Relaxed surfaces of YCu2Ga3 (P6/mmm)

Miller indices refer to the conventional cell with roughly a = 5.2 Å, c = 4.2 Å. A slab's termination, or an adsorbate's site, needn't be the most stable one. Unless it was free, the lattice is the bulk crystal's, which may come from another functional.

A (11-21) slab (16 Cu, 24 Ga and 8 Y atoms), relaxed in r2SCAN+rVV10:
48
Lattice="9.089 0 0 0 9.5866 0 0 0 24.0832" pbc="T T F"
Ga 0 9.427 7.998
Ga 2.253 0.613 8.509
Ga 6.836 0.613 8.509
Ga 2.43 5.343 8.593
Ga 6.659 5.343 8.593
Cu 1.569 7.777 8.83
Cu 7.52 7.777 8.83
Y 0 2.851 8.905
Cu 3.016 3.026 8.895
Cu 6.073 3.026 8.895
Y 4.545 7.63 8.873
Ga 0 5.918 9.481
Ga 4.545 1.237 9.593
Cu 3.022 9.115 10.798
Cu 6.067 9.115 10.798
Cu 1.538 4.31 10.897
Cu 7.551 4.31 10.897
Ga 2.225 6.676 10.935
Ga 6.864 6.676 10.935
Ga 2.244 1.875 10.97
Ga 6.845 1.875 10.97
Y 4.545 4.345 11.031
Y 0 9.083 11.137
Ga 4.545 7.436 12.028
Ga 0 2.617 12.055
Y 4.545 0.971 12.946
Ga 2.32 3.378 13.148
Ga 6.77 3.378 13.148
Y 0 5.708 13.052
Ga 2.301 8.178 13.113
Ga 6.788 8.178 13.113
Cu 3.007 5.743 13.186
Cu 6.082 5.743 13.186
Cu 1.523 0.938 13.285
Cu 7.566 0.938 13.285
Ga 0 8.816 14.49
Ga 4.545 4.135 14.603
Y 0 2.424 15.21
Cu 1.529 7.027 15.188
Cu 7.56 7.027 15.188
Y 4.545 7.203 15.178
Cu 2.975 2.276 15.253
Cu 6.114 2.276 15.253
Ga 2.115 4.711 15.491
Ga 6.974 4.711 15.491
Ga 2.292 9.441 15.574
Ga 6.797 9.441 15.574
Ga 4.545 0.626 16.085

A (11-21) slab with H added as an adsorbate (16 Cu, 24 Ga, 1 H and 8 Y atoms), relaxed in r2SCAN+rVV10 with the first 25 atoms held:
49
Lattice="9.089 0 0 0 9.5866 0 0 0 24.0832" pbc="T T F"
Ga 0 9.427 6.748
Ga 2.253 0.613 7.259
Ga 6.836 0.613 7.259
Ga 2.43 5.343 7.343
Ga 6.659 5.343 7.343
Cu 3.016 3.026 7.645
Cu 6.073 3.026 7.645
Y 4.545 7.63 7.623
Cu 1.569 7.777 7.58
Cu 7.52 7.777 7.58
Y 0 2.851 7.655
Ga 0 5.918 8.231
Ga 4.545 1.237 8.343
Cu 3.022 9.115 9.548
Cu 6.067 9.115 9.548
Cu 1.538 4.31 9.647
Cu 7.551 4.31 9.647
Ga 2.244 1.875 9.72
Ga 6.845 1.875 9.72
Ga 2.225 6.676 9.685
Ga 6.864 6.676 9.685
Y 4.545 4.345 9.781
Y 0 9.083 9.887
Ga 0 2.617 10.805
Ga 4.545 7.436 10.778
Y 4.551 0.976 11.687
Ga 6.715 3.356 11.834
Y 0.002 5.726 11.801
Ga 2.309 3.39 11.91
Cu 6.1 5.743 11.931
Cu 3.024 5.751 11.946
Ga 2.287 8.17 11.868
Ga 6.793 8.173 11.893
Cu 1.545 0.94 12.03
Cu 7.576 0.944 12.029
Ga 0.015 8.806 13.249
Ga 4.575 4.155 13.303
Cu 3.022 2.289 14.005
Cu 6.092 2.311 14.004
Y 0.024 2.434 13.952
Cu 1.552 7.019 13.955
Cu 7.538 7.084 14.029
Y 4.584 7.188 13.979
Ga 7.076 4.703 14.169
Ga 2.165 4.712 14.274
Ga 2.319 9.453 14.313
Ga 6.843 9.534 14.312
Ga 4.565 0.615 14.848
H 6.545 6.33 15.091

A (11-21) slab with H added as an adsorbate (16 Cu, 24 Ga, 1 H and 8 Y atoms), relaxed in r2SCAN+rVV10 with the first 25 atoms held:
49
Lattice="9.089 0 0 0 9.5866 0 0 0 24.0832" pbc="T T F"
Ga 0 9.427 6.748
Ga 2.253 0.613 7.259
Ga 6.836 0.613 7.259
Ga 2.43 5.343 7.343
Ga 6.659 5.343 7.343
Cu 3.016 3.026 7.645
Cu 6.073 3.026 7.645
Y 4.545 7.63 7.623
Cu 1.569 7.777 7.58
Cu 7.52 7.777 7.58
Y 0 2.851 7.655
Ga 0 5.918 8.231
Ga 4.545 1.237 8.343
Cu 3.022 9.115 9.548
Cu 6.067 9.115 9.548
Cu 1.538 4.31 9.647
Cu 7.551 4.31 9.647
Ga 2.244 1.875 9.72
Ga 6.845 1.875 9.72
Ga 2.225 6.676 9.685
Ga 6.864 6.676 9.685
Y 4.545 4.345 9.781
Y 0 9.083 9.887
Ga 0 2.617 10.805
Ga 4.545 7.436 10.778
Y 4.545 0.961 11.705
Y 0 5.723 11.762
Ga 2.288 3.399 11.917
Ga 6.801 3.399 11.917
Cu 2.984 5.75 11.93
Cu 6.105 5.75 11.93
Ga 2.289 8.174 11.876
Ga 6.8 8.174 11.876
Cu 1.562 0.961 12.027
Cu 7.527 0.961 12.027
Ga 4.545 4.106 13.206
Ga 0 8.943 13.214
Y 0 2.45 13.95
Y 4.545 7.162 13.944
Cu 2.992 2.258 13.998
Cu 6.097 2.258 13.998
H 0 6.205 14.028
Cu 1.462 7.021 13.952
Cu 7.627 7.021 13.952
Ga 2.241 4.721 14.314
Ga 6.848 4.721 14.314
Ga 2.306 9.419 14.312
Ga 6.783 9.419 14.312
Ga 4.545 0.612 14.873

A (11-21) slab with H added as an adsorbate (16 Cu, 24 Ga, 1 H and 8 Y atoms), relaxed in r2SCAN+rVV10 with the first 25 atoms held:
49
Lattice="9.089 0 0 0 9.5866 0 0 0 24.0832" pbc="T T F"
Ga 0 9.427 6.748
Ga 2.253 0.613 7.259
Ga 6.836 0.613 7.259
Ga 2.43 5.343 7.343
Ga 6.659 5.343 7.343
Cu 3.016 3.026 7.645
Cu 6.073 3.026 7.645
Y 4.545 7.63 7.623
Cu 1.569 7.777 7.58
Cu 7.52 7.777 7.58
Y 0 2.851 7.655
Ga 0 5.918 8.231
Ga 4.545 1.237 8.343
Cu 3.022 9.115 9.548
Cu 6.067 9.115 9.548
Cu 1.538 4.31 9.647
Cu 7.551 4.31 9.647
Ga 2.244 1.875 9.72
Ga 6.845 1.875 9.72
Ga 2.225 6.676 9.685
Ga 6.864 6.676 9.685
Y 4.545 4.345 9.781
Y 0 9.083 9.887
Ga 0 2.617 10.805
Ga 4.545 7.436 10.778
Y 4.544 0.946 11.8
Y 0 5.696 11.803
Ga 2.324 3.371 11.895
Ga 6.766 3.371 11.895
Cu 3.009 5.733 11.93
Cu 6.081 5.733 11.93
Ga 2.278 8.173 11.856
Ga 6.811 8.173 11.857
Cu 1.52 0.934 11.999
Cu 7.568 0.934 11.999
Ga 0.001 8.855 13.281
Ga 4.545 4.15 13.402
Y 0 2.411 13.929
Cu 1.502 7.03 13.928
Cu 7.588 7.03 13.927
Y 4.545 7.176 13.91
Cu 2.994 2.275 13.984
Cu 6.096 2.275 13.983
Ga 2.105 4.712 14.236
Ga 6.984 4.713 14.236
Ga 2.345 9.451 14.258
Ga 6.747 9.451 14.259
Ga 4.546 0.724 15.132
H 4.548 0.669 16.686
